Relaxed structures from a DFT study of an adlayer of atomic N on Si-terminated HfSi(210) (axes b < c < a)

They can include metastable forms and reference structures, such as a clean host or a free molecule. Learned potentials proposed many of the starting structures, and made any amorphous part.

A slab (Hf24N13Si24), relaxed in rev-vdW-DF2 with the first 20 atoms held:
61
Lattice="11.48 0 0 -4.7718 9.3161 0 0 0 20" pbc="T T F"
Si 0.788 1.233 6
Si 4.815 4.577 6
Si -1.598 5.891 6
Si 2.429 9.235 6
Hf 9.566 1.217 6.156
Hf 3.223 2.393 6.156
Hf 7.18 5.875 6.156
Hf 0.837 7.051 6.156
Hf 6.514 2.595 6.669
Hf 0.172 3.771 6.669
Hf 4.129 7.253 6.669
Hf -2.214 8.428 6.669
Si 4.923 0.411 6.825
Si 8.95 3.754 6.825
Si 2.537 5.069 6.825
Si 6.564 8.412 6.825
Si 2.329 3.303 8.543
Si 7.395 4.618 8.543
Si -0.057 7.961 8.543
Si 5.009 9.276 8.543
Hf 0.747 1.089 8.722
Hf -1.635 5.784 8.673
Hf 2.301 9.274 8.72
Hf 4.678 4.596 8.881
Hf 9.196 2.502 9.118
Hf 1.607 6.009 9.081
Hf 4.053 1.303 9.202
Si 4.045 7.13 9.329
Si 6.534 2.474 9.366
Si 0.078 3.877 9.361
Hf 6.75 7.184 9.411
Si -2.351 8.442 9.397
Si -0.352 2.135 10.872
Si 2.558 7.749 11.005
Si 4.997 3.042 11.117
Si -2.46 6.602 11.077
N 3.999 4.436 11.213
Hf 4.802 9.291 11.255
Hf 2.206 3.277 11.381
Hf -0.058 7.801 11.445
N 6.121 7.783 11.652
Hf 1.228 0.144 11.811
Hf 7.608 4.2 11.775
Si 3.861 1.009 11.918
Hf -0.622 4.692 11.946
Hf 6.732 0.898 12.072
N 6.201 2.84 12.317
Hf 4.542 6.12 12.281
N -0.452 1.28 12.493
Si 7.25 6.838 12.523
N 2.432 1.593 12.589
N -2.745 7.676 12.628
N 5.007 0.109 12.763
N 9.291 3.657 12.906
N 1.183 4.16 12.851
N 0.143 6.468 12.921
N 8.523 0.759 12.993
N 6.461 5.471 13.043
Si 9.61 2.018 13.142
Si 1.621 5.738 13.298
N 3.149 6.215 13.654

A slab (Hf24N13Si24), relaxed in rev-vdW-DF2 with the first 20 atoms held:
61
Lattice="11.48 0 0 -4.7718 9.3161 0 0 0 20" pbc="T T F"
Si 0.788 1.233 6
Si 4.815 4.577 6
Si -1.598 5.891 6
Si 2.429 9.235 6
Hf 9.566 1.217 6.156
Hf 3.223 2.393 6.156
Hf 7.18 5.875 6.156
Hf 0.837 7.051 6.156
Hf 6.514 2.595 6.669
Hf 0.172 3.771 6.669
Hf 4.129 7.253 6.669
Hf -2.214 8.428 6.669
Si 4.923 0.411 6.825
Si 8.95 3.754 6.825
Si 2.537 5.069 6.825
Si 6.564 8.412 6.825
Si 2.329 3.303 8.543
Si 7.395 4.618 8.543
Si -0.057 7.961 8.543
Si 5.009 9.276 8.543
Hf 4.666 4.624 8.642
Hf 2.321 9.303 8.657
Hf 0.767 1.147 8.811
Hf -1.688 5.773 8.888
Hf 4.124 1.356 9.143
Hf 9.17 2.451 9.106
Si 3.974 7.245 9.324
Hf 6.711 7.208 9.265
Si -2.301 8.508 9.321
Si 6.537 2.468 9.402
Si -0.014 3.83 9.417
Hf 1.678 5.966 9.372
N 6.186 5.281 10.008
Si 1.114 8.482 10.815
N 0.92 1.365 11.041
Si 4.806 3.091 11.008
Si -0.616 2.225 11.102
Hf 2.221 3.122 11.231
Si -2.651 7.419 11.324
N -2.015 5.805 11.369
Hf 7.598 4.696 11.539
N 1.981 5.229 11.489
Hf 4.551 5.722 11.602
Hf 4.358 8.862 11.653
Hf 6.574 1.55 12.029
Hf -0.245 4.973 12.042
Si 6.561 7.418 12.099
Si 1.898 6.758 12.324
N 3.484 7.287 12.626
N -2.237 8.502 12.618
N -0.764 2.98 12.733
N 6.326 5.827 12.725
N 7.785 3.079 12.794
Hf 1.194 0.725 12.92
N 6.135 8.899 12.857
Si 9.167 2.129 12.971
N 2.528 2.306 13.147
Hf -0.277 8.529 13.101
N 0.467 6.582 13.28
N 5.184 1.093 13.491
Si 4.187 2.603 13.636

A slab (Hf24N13Si24), relaxed in rev-vdW-DF2 with the first 20 atoms held:
61
Lattice="11.48 0 0 -4.7718 9.3161 0 0 0 20" pbc="T T F"
Si 0.788 1.233 6
Si 4.815 4.577 6
Si -1.598 5.891 6
Si 2.429 9.235 6
Hf 9.566 1.217 6.156
Hf 3.223 2.393 6.156
Hf 7.18 5.875 6.156
Hf 0.837 7.051 6.156
Hf 6.514 2.595 6.669
Hf 0.172 3.771 6.669
Hf 4.129 7.253 6.669
Hf -2.214 8.428 6.669
Si 4.923 0.411 6.825
Si 8.95 3.754 6.825
Si 2.537 5.069 6.825
Si 6.564 8.412 6.825
Si 2.329 3.303 8.543
Si 7.395 4.618 8.543
Si -0.057 7.961 8.543
Si 5.009 9.276 8.543
Hf 4.659 4.577 8.615
Hf 2.286 9.286 8.626
Hf 0.763 1.107 8.838
Hf -1.681 5.771 8.899
Hf 9.171 2.447 9.095
Hf 4.093 1.343 9.195
Si 4.022 7.185 9.261
Hf 6.754 7.186 9.272
Si 6.541 2.416 9.391
Si 0.014 3.806 9.393
Hf 1.685 5.927 9.358
Si -2.288 8.489 9.365
N 6.163 5.233 9.973
Si 2.536 8.143 10.892
N 0.757 1.458 10.987
Si 4.96 3.163 11.058
Si -0.723 2.351 11.183
Hf 2.221 3.093 11.235
Si -2.615 7.112 11.216
N -2.047 5.481 11.293
Hf 4.564 5.752 11.502
Hf -0.075 8.233 11.459
Hf 7.519 4.585 11.555
Hf 4.959 9.04 11.638
N 2.189 5.114 11.697
Hf 6.982 1.425 11.987
Hf -0.216 4.945 11.967
Si 4.135 1.359 12.232
Si 6.745 7.221 12.223
Hf 1.652 0.218 12.274
N 3.471 7.447 12.386
Si 1.944 6.616 12.478
N 5.429 0.376 12.791
N -0.828 3.104 12.81
N 6.225 5.699 12.774
N 2.666 1.886 12.944
N 0.323 6.701 12.947
N 8.763 0.837 13.027
N 7.687 3.181 13.007
N 6.587 8.758 12.969
Si 9.155 2.441 13.323

A slab (Hf24N13Si24), relaxed in rev-vdW-DF2 with the first 20 atoms held:
61
Lattice="11.48 0 0 -4.7718 9.3161 0 0 0 20" pbc="T T F"
Si 0.788 1.233 6
Si 4.815 4.577 6
Si -1.598 5.891 6
Si 2.429 9.235 6
Hf 9.566 1.217 6.156
Hf 3.223 2.393 6.156
Hf 7.18 5.875 6.156
Hf 0.837 7.051 6.156
Hf 6.514 2.595 6.669
Hf 0.172 3.771 6.669
Hf 4.129 7.253 6.669
Hf -2.214 8.428 6.669
Si 4.923 0.411 6.825
Si 8.95 3.754 6.825
Si 2.537 5.069 6.825
Si 6.564 8.412 6.825
Si 2.329 3.303 8.543
Si 7.395 4.618 8.543
Si -0.057 7.961 8.543
Si 5.009 9.276 8.543
Hf 4.666 4.588 8.682
Hf 2.283 9.212 8.715
Hf 0.742 1.138 8.801
Hf -1.696 5.794 8.789
Hf 9.198 2.447 9.108
Hf 4.07 1.339 9.223
Hf 6.77 7.209 9.227
Si -0.003 3.875 9.327
Hf 1.649 5.973 9.267
Si 4.068 7.168 9.292
Si -2.379 8.469 9.251
Si 6.564 2.354 9.428
N 6.29 5.251 9.968
N 1.03 1.814 10.934
N -2.175 5.462 11.047
Si 5.119 3.242 11.123
Si 2.794 8.021 11.083
N 3.628 0.553 11.159
Si -0.603 2.373 11.15
Si -2.425 7.188 11.192
Hf 5.176 9.158 11.445
Hf 0.169 8.282 11.544
Hf 2.514 3.479 11.581
Hf 7.538 4.528 11.638
Hf 4.769 5.864 11.637
Hf -0.395 4.992 11.846
Hf 7.135 1.342 12.06
Hf 1.791 0.509 12.234
Si 1.925 6.168 12.153
Si 6.959 7.356 12.18
Si 4.302 1.532 12.49
N 3.134 5.127 12.716
N -0.758 3.131 12.769
N 6.488 5.849 12.822
N 0.39 6.575 12.833
N 6.73 8.914 12.82
N 5.53 0.453 12.973
N 8.939 0.752 12.98
N 7.802 3.09 13.064
N 2.807 2.058 13.154
Si 9.296 2.368 13.322

A slab (Hf24N14Si24), relaxed in rev-vdW-DF2 with the first 20 atoms held:
62
Lattice="11.48 0 0 -4.7718 9.3161 0 0 0 20" pbc="T T F"
Si 0.788 1.233 6
Si 4.815 4.577 6
Si -1.598 5.891 6
Si 2.429 9.235 6
Hf 9.566 1.217 6.156
Hf 3.223 2.393 6.156
Hf 7.18 5.875 6.156
Hf 0.837 7.051 6.156
Hf 6.514 2.595 6.669
Hf 0.172 3.771 6.669
Hf 4.129 7.253 6.669
Hf -2.214 8.428 6.669
Si 4.923 0.411 6.825
Si 8.95 3.754 6.825
Si 2.537 5.069 6.825
Si 6.564 8.412 6.825
Si 2.329 3.303 8.543
Si 7.395 4.618 8.543
Si -0.057 7.961 8.543
Si 5.009 9.276 8.543
Hf 4.667 4.618 8.643
Hf 2.324 9.283 8.661
Hf 0.759 1.157 8.809
Hf -1.678 5.777 8.868
Hf 4.133 1.359 9.149
Hf 9.17 2.467 9.113
Hf 6.726 7.206 9.242
Si 3.991 7.236 9.329
Si -2.298 8.528 9.311
Si -0.018 3.829 9.431
Hf 1.678 5.981 9.38
Si 6.552 2.437 9.457
N 6.205 5.261 9.976
Si 1.138 8.569 10.886
Si 4.81 3.085 11.008
N 0.894 1.384 11.052
Si -0.666 2.221 11.126
Hf 2.212 3.125 11.23
N -1.975 5.835 11.35
Si -2.612 7.443 11.297
Hf 7.63 4.76 11.507
N 1.913 5.235 11.462
Hf 4.578 5.691 11.614
Hf 4.293 8.836 11.791
Si 6.589 7.423 12.046
Hf -0.247 4.98 12.065
Hf 6.618 1.605 12.306
Si 1.889 6.752 12.335
N -2.239 8.513 12.618
N 6.338 5.865 12.704
N 3.497 7.164 12.664
N -0.809 2.972 12.788
N 6.152 8.877 12.821
Hf 1.183 0.728 12.923
N 7.717 3.357 12.963
N 8.447 0.893 13.138
Hf -0.285 8.534 13.127
N 2.456 2.356 13.166
Si 9.086 2.443 13.196
N 0.454 6.576 13.295
N 5.085 1.129 13.589
Si 4.104 2.644 13.691

A slab (Hf24N14Si24), relaxed in rev-vdW-DF2 with the first 20 atoms held:
62
Lattice="11.48 0 0 -4.7718 9.3161 0 0 0 20" pbc="T T F"
Si 0.788 1.233 6
Si 4.815 4.577 6
Si -1.598 5.891 6
Si 2.429 9.235 6
Hf 9.566 1.217 6.156
Hf 3.223 2.393 6.156
Hf 7.18 5.875 6.156
Hf 0.837 7.051 6.156
Hf 6.514 2.595 6.669
Hf 0.172 3.771 6.669
Hf 4.129 7.253 6.669
Hf -2.214 8.428 6.669
Si 4.923 0.411 6.825
Si 8.95 3.754 6.825
Si 2.537 5.069 6.825
Si 6.564 8.412 6.825
Si 2.329 3.303 8.543
Si 7.395 4.618 8.543
Si -0.057 7.961 8.543
Si 5.009 9.276 8.543
Hf 4.689 4.622 8.722
Hf 0.738 1.135 8.8
Hf -1.7 5.768 8.899
Hf 2.286 9.205 8.94
Hf 4.059 1.422 9.016
Hf 9.184 2.434 9.119
Hf 6.779 7.191 9.14
Hf 1.665 5.894 9.283
Si -2.273 8.542 9.314
Si 6.563 2.498 9.376
Si -0.013 3.791 9.395
Si 4.047 7.144 9.371
Si 4.908 3.102 10.883
N 0.867 1.332 11.073
Si -0.663 2.192 11.146
Si -2.684 7.352 11.248
N 1.974 9.297 11.197
Hf 2.203 3.023 11.279
N -2.11 5.74 11.3
Si 1.784 7.533 11.309
Hf 7.47 4.704 11.359
Hf -0.308 9.129 11.572
N 1.887 5.146 11.652
Hf 4.173 5.6 11.698
Hf -0.265 4.946 11.801
Si 6.411 7.389 11.818
Hf 4.223 8.975 11.814
Hf 6.769 1.708 12.395
N 6.112 5.82 12.413
N 4.159 3.62 12.462
N 3.087 7.3 12.538
N -2.084 8.426 12.463
N -0.773 3.095 12.723
N 6.09 8.734 12.833
Hf 1.188 0.419 12.873
N 7.784 3.517 12.961
N 4.994 1.022 13.256
N 8.567 1.046 13.267
Si 9.163 2.623 13.269
N 2.187 2.126 13.414
Si 3.838 2.225 13.382
Si 1.995 6.038 13.364

A slab (Hf24N14Si24), relaxed in rev-vdW-DF2 with the first 20 atoms held:
62
Lattice="11.48 0 0 -4.7718 9.3161 0 0 0 20" pbc="T T F"
Si 0.788 1.233 6
Si 4.815 4.577 6
Si -1.598 5.891 6
Si 2.429 9.235 6
Hf 9.566 1.217 6.156
Hf 3.223 2.393 6.156
Hf 7.18 5.875 6.156
Hf 0.837 7.051 6.156
Hf 6.514 2.595 6.669
Hf 0.172 3.771 6.669
Hf 4.129 7.253 6.669
Hf -2.214 8.428 6.669
Si 4.923 0.411 6.825
Si 8.95 3.754 6.825
Si 2.537 5.069 6.825
Si 6.564 8.412 6.825
Si 2.329 3.303 8.543
Si 7.395 4.618 8.543
Si -0.057 7.961 8.543
Si 5.009 9.276 8.543
Hf 4.685 4.575 8.657
Hf 2.305 9.166 8.726
Hf -1.681 5.794 8.848
Hf 0.696 1.153 8.906
Hf 4.052 1.407 9.111
Hf 9.182 2.472 9.055
Hf 1.682 6.009 9.226
Hf 6.795 7.167 9.177
Si 4.119 7.133 9.295
Si -2.334 8.527 9.293
Si 6.578 2.318 9.402
Si 0.059 3.858 9.36
N 6.321 5.207 9.992
Si 5.083 3.12 11.024
Si -0.772 2.456 11.093
N 3.844 1.842 11.174
N -2.127 5.872 11.223
Si 2.956 7.946 11.158
N 0.521 1.254 11.256
Si -2.591 7.554 11.426
Hf 5.373 9.142 11.392
Hf 2.216 3.118 11.501
Hf 7.7 4.516 11.542
Hf 4.808 5.681 11.602
Hf 0.354 8.155 11.668
Hf -0.406 5.001 11.82
Hf 7.203 1.349 12.019
Si 2.032 5.936 11.987
N -1.572 8.595 12.298
N 3.13 4.747 12.511
Si 6.92 7.275 12.521
Si 3.719 0.895 12.674
N 5.445 0.557 12.81
N 9.081 0.822 12.79
N -0.603 3.105 12.798
N 6.499 5.668 12.81
N 0.598 6.447 12.829
N 7.905 3.093 12.954
N 6.562 8.709 13.285
Hf 0.545 1.274 13.374
N 2.46 1.835 13.366
Si 9.305 2.363 13.655

A slab (Hf24N16Si24), relaxed in rev-vdW-DF2 with the first 20 atoms held:
64
Lattice="11.48 0 0 -4.7718 9.3161 0 0 0 20" pbc="T T F"
Si 0.788 1.233 6
Si 4.815 4.577 6
Si -1.598 5.891 6
Si 2.429 9.235 6
Hf 9.566 1.217 6.156
Hf 3.223 2.393 6.156
Hf 7.18 5.875 6.156
Hf 0.837 7.051 6.156
Hf 6.514 2.595 6.669
Hf 0.172 3.771 6.669
Hf 4.129 7.253 6.669
Hf -2.214 8.428 6.669
Si 4.923 0.411 6.825
Si 8.95 3.754 6.825
Si 2.537 5.069 6.825
Si 6.564 8.412 6.825
Si 2.329 3.303 8.543
Si 7.395 4.618 8.543
Si -0.057 7.961 8.543
Si 5.009 9.276 8.543
Hf 0.706 1.133 8.8
Hf 4.668 4.63 8.796
Hf -1.717 5.78 8.815
Hf 2.315 9.242 8.778
Hf 4.071 1.405 9.132
Hf 9.248 2.452 9.118
Hf 1.647 6.037 9.14
Hf 6.79 7.162 9.145
Si 4.099 7.166 9.337
Si -2.317 8.504 9.268
Si 6.578 2.434 9.408
Si 0.064 3.853 9.377
N 5.24 4.873 10.962
N 3.795 1.324 11.141
Si 4.956 3.119 11.063
Si -0.547 2.442 11.176
N -2.342 5.734 11.176
N 0.7 1.178 11.294
N 6.961 7.294 11.328
Si -2.777 7.393 11.274
Si 3.038 7.914 11.341
Hf 2.207 2.995 11.438
Hf 5.487 9.203 11.437
Hf 7.252 4.847 11.717
Hf -0.027 8.54 11.652
Hf -0.563 5.043 11.766
Si 1.735 6.114 11.826
Hf 7.185 1.403 11.933
N 4.458 7.373 12.383
N -1.999 8.348 12.423
N 2.383 4.724 12.605
N 0.274 6.682 12.574
N 9.028 0.907 12.783
Si 4.275 1.718 12.824
N -0.729 3.204 12.805
N 7.808 3.218 12.827
Hf 4.354 5.339 12.763
N 5.565 0.596 12.991
Si 6.196 7.266 13.015
Hf 1.511 0.437 13.1
Si 9.274 2.508 13.259
N 6.307 5.628 13.443
N 2.772 2.034 13.502
N 6.542 8.767 13.614

A slab (Hf24N16Si24), relaxed in rev-vdW-DF2 with the first 20 atoms held:
64
Lattice="11.48 0 0 -4.7718 9.3161 0 0 0 20" pbc="T T F"
Si 0.788 1.233 6
Si 4.815 4.577 6
Si -1.598 5.891 6
Si 2.429 9.235 6
Hf 9.566 1.217 6.156
Hf 3.223 2.393 6.156
Hf 7.18 5.875 6.156
Hf 0.837 7.051 6.156
Hf 6.514 2.595 6.669
Hf 0.172 3.771 6.669
Hf 4.129 7.253 6.669
Hf -2.214 8.428 6.669
Si 4.923 0.411 6.825
Si 8.95 3.754 6.825
Si 2.537 5.069 6.825
Si 6.564 8.412 6.825
Si 2.329 3.303 8.543
Si 7.395 4.618 8.543
Si -0.057 7.961 8.543
Si 5.009 9.276 8.543
Hf 0.703 1.117 8.794
Hf 4.712 4.631 8.807
Hf -1.712 5.783 8.792
Hf 2.308 9.214 8.789
Hf 4.056 1.431 9.138
Hf 9.227 2.435 9.083
Hf 6.805 7.171 9.126
Hf 1.642 6.021 9.16
Si -2.282 8.539 9.282
Si 6.58 2.411 9.368
Si 0.043 3.829 9.361
Si 4.11 7.144 9.351
N 5.044 4.731 11.014
Si -0.635 2.371 11.111
Si 5.176 3.017 11.12
N -2.374 5.697 11.15
N 3.821 1.89 11.188
Si -2.799 7.349 11.226
N 0.625 1.12 11.323
N 6.937 7.244 11.314
Si 3.068 7.83 11.378
Hf 5.462 9.114 11.459
Hf 2.013 2.962 11.622
Hf 7.239 4.771 11.675
Hf -0.588 5.034 11.72
Hf -0.014 8.491 11.671
Hf 7.279 1.382 11.939
Si 1.766 6.03 11.86
N -1.988 8.349 12.325
N 4.458 7.246 12.445
N 0.29 6.651 12.555
N -0.609 3.176 12.732
N 2.41 4.69 12.72
N 9.122 0.895 12.828
N 7.96 3.21 12.764
N 5.528 0.629 12.896
Hf 4.398 5.178 12.913
Si 4.313 1.896 13.029
Si 6.195 7.168 13.017
Hf 1.468 0.322 13.111
Si 9.397 2.5 13.327
N 6.388 5.54 13.434
N 2.647 1.944 13.485
N 6.535 8.643 13.671

A slab (Hf24N16Si24), relaxed in rev-vdW-DF2 with the first 20 atoms held:
64
Lattice="11.48 0 0 -4.7718 9.3161 0 0 0 20" pbc="T T F"
Si 0.788 1.233 6
Si 4.815 4.577 6
Si -1.598 5.891 6
Si 2.429 9.235 6
Hf 9.566 1.217 6.156
Hf 3.223 2.393 6.156
Hf 7.18 5.875 6.156
Hf 0.837 7.051 6.156
Hf 6.514 2.595 6.669
Hf 0.172 3.771 6.669
Hf 4.129 7.253 6.669
Hf -2.214 8.428 6.669
Si 4.923 0.411 6.825
Si 8.95 3.754 6.825
Si 2.537 5.069 6.825
Si 6.564 8.412 6.825
Si 2.329 3.303 8.543
Si 7.395 4.618 8.543
Si -0.057 7.961 8.543
Si 5.009 9.276 8.543
Hf -1.686 5.826 8.693
Hf 0.67 1.162 8.801
Hf 2.314 9.219 8.798
Hf 4.718 4.61 8.891
Hf 4.06 1.439 9.146
Hf 9.133 2.463 9.082
Hf 1.643 6.019 9.165
Hf 6.893 7.159 9.229
Si 4.131 7.146 9.345
Si -2.241 8.613 9.302
Si 6.513 2.449 9.393
Si 0.01 3.87 9.379
N -2.846 6.02 10.712
Si -0.702 2.315 11.006
N 4.87 4.665 11.103
Si 5.027 2.934 11.228
Si 2.709 7.797 11.222
N 0.389 0.97 11.266
N 3.526 2.028 11.285
Si -2.945 7.678 11.26
Hf 5.139 9.16 11.289
Hf 0.006 8.104 11.421
N 6.801 7.537 11.645
Hf -1.327 4.871 11.687
Hf 6.898 1.14 11.832
Hf 6.962 5.05 11.777
Si 1.32 5.736 11.826
Hf 1.705 2.989 11.969
N 4.136 7.456 12.355
N -2.061 8.621 12.399
N -0.173 6.363 12.452
N 5.178 0.412 12.742
Si 3.559 0.932 12.683
N 8.765 1.128 12.682
N -0.536 3.031 12.688
N 8.471 4.048 12.756
Hf 4.033 5.466 12.778
N 2.145 4.717 12.96
Hf 0.962 0.241 13.173
Si 9.319 2.636 13.175
Si 5.82 7.371 13.223
N 5.925 5.695 13.519
N 2.315 1.734 13.574
N 6.107 8.738 14.087

A slab (Hf24N17Si24), relaxed in rev-vdW-DF2 with the first 20 atoms held:
65
Lattice="11.48 0 0 -4.7718 9.3161 0 0 0 20" pbc="T T F"
Si 0.788 1.233 6
Si 4.815 4.577 6
Si -1.598 5.891 6
Si 2.429 9.235 6
Hf 9.566 1.217 6.156
Hf 3.223 2.393 6.156
Hf 7.18 5.875 6.156
Hf 0.837 7.051 6.156
Hf 6.514 2.595 6.669
Hf 0.172 3.771 6.669
Hf 4.129 7.253 6.669
Hf -2.214 8.428 6.669
Si 4.923 0.411 6.825
Si 8.95 3.754 6.825
Si 2.537 5.069 6.825
Si 6.564 8.412 6.825
Si 2.329 3.303 8.543
Si 7.395 4.618 8.543
Si -0.057 7.961 8.543
Si 5.009 9.276 8.543
Hf 0.727 1.107 8.787
Hf 4.692 4.625 8.797
Hf -1.688 5.743 8.91
Hf 2.284 9.24 8.861
Hf 4.076 1.395 9.105
Hf 9.192 2.435 9.119
Hf 1.623 5.992 9.119
Hf 6.821 7.178 9.11
Si 4.111 7.159 9.261
Si -2.275 8.527 9.305
Si 0.054 3.776 9.412
Si 6.543 2.457 9.523
N 4.96 4.669 10.967
N 0.751 1.237 11.103
Si 4.75 2.925 11.064
Si 2.659 7.319 11.12
Si -0.696 2.252 11.188
N -2.162 5.567 11.218
N 6.997 7.051 11.239
Si -2.732 7.169 11.207
Hf 2.073 2.873 11.394
N 2.188 9.004 11.431
Hf 7.12 4.829 11.527
Hf 4.412 9.292 11.838
Hf -0.259 4.949 11.869
Hf 0.033 8.291 12.044
N 4.078 7.165 12.214
N -2.066 8.253 12.321
Hf 6.634 1.545 12.488
N 1.96 4.616 12.506
Si 5.896 7.195 12.632
Hf 1.184 0.185 12.792
N -0.861 3.123 12.777
N 4.764 2.97 12.921
N 7.658 3.449 12.876
Hf 4.241 5.074 12.864
N 0.297 6.583 13.088
Si 9.056 2.657 13.212
N 6.014 8.785 13.156
N 6.108 5.682 13.33
N 8.499 1.073 13.362
N 2.28 1.768 13.427
N 5.078 0.41 13.468
Si 3.915 1.611 13.467
Si 1.655 5.774 13.794

A slab (Hf24N17Si24), relaxed in rev-vdW-DF2 with the first 20 atoms held:
65
Lattice="11.48 0 0 -4.7718 9.3161 0 0 0 20" pbc="T T F"
Si 0.788 1.233 6
Si 4.815 4.577 6
Si -1.598 5.891 6
Si 2.429 9.235 6
Hf 9.566 1.217 6.156
Hf 3.223 2.393 6.156
Hf 7.18 5.875 6.156
Hf 0.837 7.051 6.156
Hf 6.514 2.595 6.669
Hf 0.172 3.771 6.669
Hf 4.129 7.253 6.669
Hf -2.214 8.428 6.669
Si 4.923 0.411 6.825
Si 8.95 3.754 6.825
Si 2.537 5.069 6.825
Si 6.564 8.412 6.825
Si 2.329 3.303 8.543
Si 7.395 4.618 8.543
Si -0.057 7.961 8.543
Si 5.009 9.276 8.543
Hf 0.703 1.131 8.784
Hf 4.725 4.601 8.826
Hf -1.7 5.771 8.778
Hf 2.28 9.231 8.951
Hf 9.219 2.44 9.082
Hf 6.826 7.164 9.12
Hf 4.041 1.436 9.181
Hf 1.635 5.973 9.179
Si 4.152 7.127 9.292
Si -2.303 8.549 9.259
Si 6.563 2.44 9.384
Si 0.032 3.82 9.352
N 4.991 4.746 11.05
Si -0.603 2.358 11.069
Si 5.162 3.026 11.149
N -2.357 5.727 11.056
Si -2.77 7.375 11.211
N 2.27 8.845 11.173
N 0.629 1.072 11.325
N 3.816 1.899 11.251
N 6.954 7.237 11.312
Si 3.239 7.446 11.376
Hf 5.498 9.134 11.509
Hf 7.257 4.794 11.643
Hf 1.974 2.949 11.718
Hf -0.614 5.042 11.713
Si 1.826 5.797 11.929
Hf 0.109 8.634 11.851
Hf 7.23 1.471 12.037
N -1.932 8.308 12.333
N 0.413 6.652 12.465
N 4.497 7.242 12.538
N -0.483 3.161 12.709
N 9.144 0.941 12.81
N 8.124 3.338 12.751
N 2.48 4.573 12.917
Hf 4.469 5.069 13.007
Si 6.228 7.149 13.037
Hf 1.503 0.273 13.105
N 5.491 0.792 13.126
Si 4.272 2.049 13.219
Si 9.496 2.534 13.294
N 6.457 5.529 13.446
N 2.594 1.894 13.581
N 6.541 8.64 13.674

A slab (Hf24N17Si24), relaxed in rev-vdW-DF2 with the first 20 atoms held:
65
Lattice="11.48 0 0 -4.7718 9.3161 0 0 0 20" pbc="T T F"
Si 0.788 1.233 6
Si 4.815 4.577 6
Si -1.598 5.891 6
Si 2.429 9.235 6
Hf 9.566 1.217 6.156
Hf 3.223 2.393 6.156
Hf 7.18 5.875 6.156
Hf 0.837 7.051 6.156
Hf 6.514 2.595 6.669
Hf 0.172 3.771 6.669
Hf 4.129 7.253 6.669
Hf -2.214 8.428 6.669
Si 4.923 0.411 6.825
Si 8.95 3.754 6.825
Si 2.537 5.069 6.825
Si 6.564 8.412 6.825
Si 2.329 3.303 8.543
Si 7.395 4.618 8.543
Si -0.057 7.961 8.543
Si 5.009 9.276 8.543
Hf 0.714 1.125 8.815
Hf 4.693 4.611 8.826
Hf -1.664 5.735 8.758
Hf 2.263 9.288 8.843
Hf 9.219 2.454 9.115
Hf 1.653 5.962 9.186
Si 4.136 7.134 9.214
Hf 6.803 7.181 9.162
Hf 4.058 1.385 9.264
Si -2.29 8.526 9.28
Si 0.057 3.8 9.368
Si 6.531 2.481 9.455
N -2.267 5.661 10.954
N 2.112 8.946 11.05
N 5.201 4.957 11.119
Si -0.569 2.362 11.157
Si 4.976 3.224 11.158
N 7.059 7.229 11.25
Si -2.642 7.315 11.164
Si 3.097 7.568 11.158
N 0.752 1.225 11.276
N 3.559 0.869 11.365
Hf 2.22 3.078 11.483
Hf 7.304 4.834 11.573
Hf -0.553 4.995 11.732
Hf 0.199 8.551 11.805
Si 1.86 5.804 11.905
Hf 5.518 9.069 11.976
Hf 7.147 1.495 12.081
N 4.24 7.502 12.432
N 0.44 6.588 12.537
Si 4.264 1.709 12.817
N -0.647 3.174 12.798
N 7.921 3.361 12.827
N 2.783 4.688 12.79
N -2.392 7.78 12.807
Hf 1.762 0.492 12.923
N 8.975 0.97 12.996
Hf 4.637 5.637 12.982
Si 7.342 7.287 13.129
N 5.564 0.676 13.194
Si 9.323 2.594 13.3
N 6.673 5.778 13.451
N 2.821 2.092 13.588
N 6.725 8.812 13.583

A slab (Hf24N18Si24), relaxed in rev-vdW-DF2 with the first 20 atoms held:
66
Lattice="11.48 0 0 -4.7718 9.3161 0 0 0 20" pbc="T T F"
Si 0.788 1.233 6
Si 4.815 4.577 6
Si -1.598 5.891 6
Si 2.429 9.235 6
Hf 9.566 1.217 6.156
Hf 3.223 2.393 6.156
Hf 7.18 5.875 6.156
Hf 0.837 7.051 6.156
Hf 6.514 2.595 6.669
Hf 0.172 3.771 6.669
Hf 4.129 7.253 6.669
Hf -2.214 8.428 6.669
Si 4.923 0.411 6.825
Si 8.95 3.754 6.825
Si 2.537 5.069 6.825
Si 6.564 8.412 6.825
Si 2.329 3.303 8.543
Si 7.395 4.618 8.543
Si -0.057 7.961 8.543
Si 5.009 9.276 8.543
Hf 4.67 4.67 8.745
Hf 0.755 1.11 8.758
Hf -1.661 5.717 8.78
Hf 2.255 9.264 8.868
Hf 1.656 5.954 9.198
Hf 6.772 7.163 9.152
Si -2.276 8.519 9.239
Hf 4.046 1.363 9.311
Si 4.096 7.179 9.254
Si 6.457 2.456 9.363
Hf 9.154 2.467 9.426
Si 0.062 3.76 9.361
N 5.293 5.012 10.939
N -2.152 5.732 10.963
Si -0.266 2.211 11.134
Si 4.977 3.29 11.056
Si -2.612 7.363 11.104
N 0.978 1.051 11.216
Si 3.031 7.592 11.225
N 1.961 8.941 11.184
Hf 7.416 4.828 11.346
N 7.111 7.28 11.251
N 3.787 1.036 11.448
Hf 2.355 3.02 11.49
N 8.333 3.017 11.628
Hf -0.505 4.886 11.753
Si 1.913 5.742 11.929
Hf 0.024 8.452 12.096
Hf 5.479 8.935 12.124
Hf 7.01 1.312 12.338
N 4.235 7.359 12.459
Si 9.488 2.323 12.649
N 0.48 6.438 12.614
N 5.477 2.961 12.704
N 2.906 4.639 12.743
N -2.262 7.838 12.744
N -0.489 3.059 12.826
Hf 4.821 5.42 12.901
Hf 1.746 0.474 13.012
Si 4.334 1.691 13.119
Si 7.465 7.192 13.091
N 8.852 0.868 13.186
N 6.94 5.607 13.315
N 5.416 0.401 13.515
N 2.783 2.066 13.653
N 6.775 8.655 13.657
